Relaxed structures: P-62m CaP(10-10) on Pn-3m SiC2N4(110)

3 cells of CaP(10-10) on 2 of SiC2N4(110), with [1-213] along [1-10]; the film is strained by +0.5% and −5.0% in the plane and +1.4% along its normal. The learned potential PET-MAD placed the film on the substrate, for up to three pairs of terminations. DFT then relaxed up to 6 Å on each side of the interface, with the rest of the substrate held and the rest of the film rigid, and the same atoms of each slab alone.

The slab of Pn-3m SiC2N4(110) alone (32 C, 64 N and 16 Si atoms), relaxed in r2SCAN+rVV10:
112
Lattice="0 9.3895 0 -13.2788 0 0 0 0 32" pbc="T T F"
N -11.445 4.974 6.876
N -4.805 4.974 6.876
C -11.819 5.056 7.992
C -5.18 5.056 7.992
N -12.145 5.14 9.217
N -5.506 5.14 9.217
N -8.616 1.501 10.099
N -1.976 1.501 10.099
C -8.211 2.673 10.214
C -1.571 2.673 10.214
N -7.821 6.465 10.237
N -1.181 6.465 10.237
N -7.727 3.739 10.285
N -1.087 3.739 10.285
Si -6.686 5.148 10.321
Si -0.047 5.148 10.321
C -8.546 7.362 10.452
C -1.906 7.362 10.452
N -9.402 8.237 10.696
N -2.762 8.237 10.696
Si -9.59 0.442 10.85
Si -2.95 0.442 10.85
N -10.851 1.003 11.751
N -4.212 1.003 11.751
N -12.755 5.235 11.911
N -6.115 5.235 11.911
C -11.583 0.453 12.575
C -4.943 0.453 12.575
C -11.822 4.982 12.637
C -5.182 4.982 12.637
N -12.313 0 13.383
N -5.674 0 13.383
N -10.925 4.695 13.383
N -4.286 4.695 13.383
Si -6.639 0 14.749
Si 0 0 14.749
N -7.605 1.366 14.749
N -0.966 1.366 14.749
C -8.299 2.347 14.749
C -1.66 2.347 14.749
N -8.993 3.329 14.749
N -2.354 3.329 14.749
Si -9.959 4.695 14.749
Si -3.32 4.695 14.749
N -8.993 6.061 14.749
N -2.354 6.061 14.749
C -8.299 7.042 14.749
C -1.66 7.042 14.749
N -7.605 8.024 14.749
N -0.966 8.024 14.749
N -12.313 0 16.115
N -5.674 0 16.115
N -10.925 4.695 16.115
N -4.286 4.695 16.115
C -11.619 0 17.096
C -4.98 0 17.096
C -11.619 4.695 17.096
C -4.98 4.695 17.096
N -10.925 0 18.078
N -4.286 0 18.078
N -12.313 4.695 18.078
N -5.674 4.695 18.078
Si -9.959 0 19.444
Si -3.32 0 19.444
N -8.993 1.366 19.444
N -2.354 1.366 19.444
C -8.299 2.347 19.444
C -1.66 2.347 19.444
N -7.605 3.329 19.444
N -0.966 3.329 19.444
Si -6.639 4.695 19.444
Si 0 4.695 19.444
N -7.605 6.061 19.444
N -0.966 6.061 19.444
C -8.299 7.042 19.444
C -1.66 7.042 19.444
N -8.993 8.024 19.444
N -2.354 8.024 19.444
N -10.948 0.027 20.81
N -12.3 4.688 20.822
N -5.672 4.728 20.824
N -4.3 9.376 20.817
C -5.247 0.425 21.416
C -4.689 4.39 21.428
C -11.32 5.102 21.385
C -11.894 8.968 21.404
N -10.329 5.511 21.948
N -6.207 0.86 22.011
N -3.684 4.087 22.027
N -12.863 8.542 21.991
N -2.068 2.293 23.258
N -8.123 6.431 23.303
N -8.421 1.702 23.404
Si -9.539 5.512 23.449
Si -6.983 0.813 23.52
Si -3.054 3.633 23.53
N -1.283 7.04 23.494
C -8.767 2.839 23.639
C -7.749 7.54 23.613
Si -0.187 8.315 23.56
C -1.518 1.307 23.673
C -1.712 5.969 23.83
N -9.172 3.937 23.918
N -7.311 8.608 23.958
N -0.948 0.328 24.093
N -2.169 4.908 24.189
C -5.13 2.357 24.629
N -4.299 3.239 24.621
N -10.552 6.177 24.645
C -11.378 7.063 24.606
N -12.2 7.954 24.64
N -5.966 1.483 24.711

The strained slab of P-62m CaP(10-10) alone (72 Ca and 72 P atoms), relaxed in r2SCAN+rVV10:
144
Lattice="0 9.3895 0 -13.2788 0 0 0 0 38.4" pbc="T T F"
Ca -5.409 2.424 6.932
Ca -9.835 5.553 6.932
Ca -0.983 8.683 6.932
P -11.682 0.171 7.016
P -1.02 2.018 7.017
P -2.829 3.3 7.015
P -5.446 5.148 7.017
P -7.255 6.43 7.015
P -9.872 8.278 7.017
Ca -9.345 1.552 7.147
Ca -0.492 4.682 7.147
Ca -4.919 7.812 7.147
P -5.432 0.465 9.105
P -7.248 1.749 9.104
P -9.858 3.594 9.105
P -11.675 4.879 9.104
P -1.006 6.724 9.105
P -2.822 8.009 9.104
Ca -2.734 1.513 9.218
Ca -12.342 2.01 9.167
Ca -7.16 4.643 9.218
Ca -3.489 5.139 9.167
Ca -11.587 7.773 9.218
Ca -7.916 8.269 9.167
Ca -9.243 1.694 11.245
Ca -0.391 4.824 11.245
Ca -4.817 7.954 11.245
P -11.691 0.205 11.422
P -0.982 2.023 11.423
P -2.838 3.335 11.422
P -5.408 5.153 11.423
P -7.265 6.465 11.422
P -9.835 8.283 11.423
Ca -5.558 2.213 11.509
Ca -9.984 5.343 11.509
Ca -1.131 8.473 11.509
Ca -12.202 2.207 13.489
Ca -3.349 5.337 13.489
Ca -7.775 8.466 13.489
P -5.061 0.195 13.611
P -7.616 2.019 13.613
P -9.487 3.325 13.611
P -12.042 5.149 13.613
P -0.635 6.455 13.611
P -3.19 8.279 13.613
Ca -2.608 1.696 13.742
Ca -7.035 4.826 13.742
Ca -11.461 7.955 13.742
P -12.053 0.469 15.843
Ca -9.364 1.508 15.843
P -0.622 1.749 15.843
Ca -5.681 2.032 15.844
P -3.201 3.598 15.843
Ca -0.512 4.637 15.843
P -5.049 4.878 15.843
Ca -10.108 5.161 15.844
P -7.627 6.728 15.843
Ca -4.938 7.767 15.843
P -9.475 8.008 15.843
Ca -1.255 8.291 15.844
Ca -2.607 1.695 17.945
Ca -7.034 4.825 17.945
Ca -11.46 7.955 17.945
P -5.061 0.196 18.073
P -7.617 2.019 18.077
P -9.487 3.326 18.073
P -12.043 5.149 18.077
P -0.635 6.455 18.073
P -3.19 8.279 18.077
Ca -12.203 2.206 18.197
Ca -3.35 5.336 18.197
Ca -7.776 8.466 18.197
Ca -5.562 2.207 20.183
Ca -9.988 5.337 20.183
Ca -1.136 8.466 20.183
P -11.7 0.195 20.305
P -0.977 2.019 20.306
P -2.848 3.325 20.305
P -5.403 5.149 20.306
P -7.274 6.455 20.305
P -9.829 8.279 20.306
Ca -9.248 1.696 20.436
Ca -0.395 4.826 20.436
Ca -4.821 7.955 20.436
P -5.414 0.469 22.536
Ca -2.725 1.508 22.537
P -7.262 1.749 22.537
Ca -12.321 2.032 22.538
P -9.84 3.598 22.536
Ca -7.151 4.637 22.537
P -11.688 4.878 22.537
Ca -3.468 5.161 22.538
P -0.988 6.728 22.536
Ca -11.578 7.767 22.537
P -2.835 8.008 22.537
Ca -7.895 8.291 22.538
Ca -9.247 1.695 24.639
Ca -0.394 4.825 24.639
Ca -4.821 7.955 24.639
P -11.701 0.196 24.767
P -0.977 2.019 24.77
P -2.848 3.326 24.767
P -5.404 5.149 24.77
P -7.274 6.455 24.767
P -9.83 8.279 24.77
Ca -5.563 2.206 24.891
Ca -9.99 5.336 24.891
Ca -1.137 8.466 24.891
Ca -12.202 2.207 26.876
Ca -3.349 5.337 26.876
Ca -7.775 8.466 26.876
P -5.061 0.195 26.998
P -7.616 2.019 27
P -9.487 3.325 26.998
P -12.042 5.149 27
P -0.635 6.455 26.998
P -3.19 8.279 27
Ca -2.611 1.687 27.13
Ca -7.037 4.817 27.13
Ca -11.464 7.947 27.13
Ca -9.379 1.505 29.173
Ca -5.703 2.007 29.227
Ca -0.527 4.635 29.173
Ca -10.129 5.137 29.227
Ca -4.953 7.765 29.173
Ca -1.277 8.267 29.227
P -12.069 0.45 29.296
P -0.621 1.748 29.3
P -3.216 3.58 29.296
P -5.047 4.878 29.3
P -7.643 6.71 29.296
P -9.474 8.008 29.3
Ca -2.701 1.56 31.252
Ca -7.127 4.689 31.252
Ca -11.553 7.819 31.252
P -5.038 0.159 31.396
P -7.673 2.015 31.388
P -9.464 3.288 31.396
P -12.099 5.145 31.388
P -0.612 6.418 31.396
P -3.247 8.274 31.388
Ca -12.043 2.424 31.46
Ca -3.191 5.554 31.46
Ca -7.617 8.684 31.46
